Relaxed structures: In0.5Ga0.5As/In0.3125Al0.6875As on In0.375Ga0.625As(001)

Each layer is strained to the substrate's lattice, and an alloy is one quasirandom cell.

A superlattice of the two layers (Al15As48Ga12In21), relaxed in r2SCAN:
96
Lattice="8.2222 0 0 0 8.2222 0 0 0 35.0716" pbc="T T T"
Ga 0.006 4.15 0.705
Ga 4.103 4.143 0.719
In 0 8.188 0.717
Ga 4.105 8.183 0.728
As 2.052 4.14 2.066
As 6.166 4.189 2.092
As 6.058 8.132 2.203
As 2.16 8.208 2.176
Ga 6.125 6.123 3.618
In 2.099 2.101 3.678
In 6.131 2.087 3.662
In 2.087 6.135 3.721
As 8.086 6.164 5.075
As 0 2.049 5.195
As 4.241 6.062 5.196
As 4.121 2.165 5.317
In 8.18 4.146 6.717
Ga 4.16 4.152 6.728
In 4.155 8.189 6.726
In 8.171 8.178 6.722
As 2.159 4.219 8.139
As 6.066 4.114 8.264
As 2.051 8.112 8.252
As 6.163 0.007 8.378
In 2.086 2.088 9.667
Ga 6.129 2.094 9.688
Ga 2.093 6.129 9.661
Ga 6.137 6.138 9.674
As 0.001 6.068 10.989
As 8.113 2.16 11.097
As 4.117 6.163 11.092
As 4.215 2.051 11.199
Ga 4.146 4.141 12.51
Ga 8.175 4.151 12.501
Ga 4.156 8.183 12.525
In 8.18 8.19 12.526
As 2.051 4.106 13.794
As 2.166 0.014 13.915
As 6.158 4.216 13.945
As 6.056 8.11 14.065
In 2.091 6.129 15.418
In 2.102 2.103 15.457
In 6.122 2.09 15.481
Ga 6.117 6.122 15.499
As 8.149 6.159 16.863
As 0.011 2.054 16.985
As 4.167 6.04 17.002
As 4.101 2.174 17.124
In 0.016 4.146 18.513
In 0.016 8.179 18.502
In 4.094 8.184 18.507
Al 4.102 4.144 18.558
As 6.082 4.211 19.983
As 2.144 4.131 20.066
As 6.169 8.129 20.055
As 2.054 8.211 20.139
Al 2.068 2.072 21.466
In 6.157 2.076 21.48
Al 2.068 6.156 21.486
Al 6.157 6.154 21.454
As 8.204 6.155 22.837
As 0.102 2.063 22.945
As 4.132 6.167 22.855
As 4.01 2.057 22.962
Al 4.115 4.141 24.262
Al 8.219 4.139 24.261
Al 4.115 8.193 24.264
Al 8.219 8.191 24.263
As 2.056 4.222 25.585
As 2.065 8.115 25.604
As 6.157 0.002 25.668
As 6.166 4.109 25.651
Al 6.154 6.155 27.05
In 2.074 2.067 27.057
Al 6.152 2.067 27.06
Al 2.07 6.156 27.054
As 4.1 6.079 28.443
As 0.012 6.167 28.371
As 8.124 2.052 28.487
As 4.213 2.142 28.559
In 0.012 4.146 30.016
Al 4.111 4.145 29.966
In 0.013 8.183 30.019
In 4.106 8.187 30.008
As 6.049 4.235 31.438
As 2.184 4.107 31.505
As 2.063 0.01 31.639
As 6.167 8.109 31.574
In 6.133 2.099 32.932
Al 2.09 6.133 32.927
Al 2.096 2.095 32.964
Al 6.134 6.129 32.964
As 0.008 6.061 34.25
As 0.086 2.163 34.361
As 4.102 6.162 34.364
As 4.034 2.053 34.475
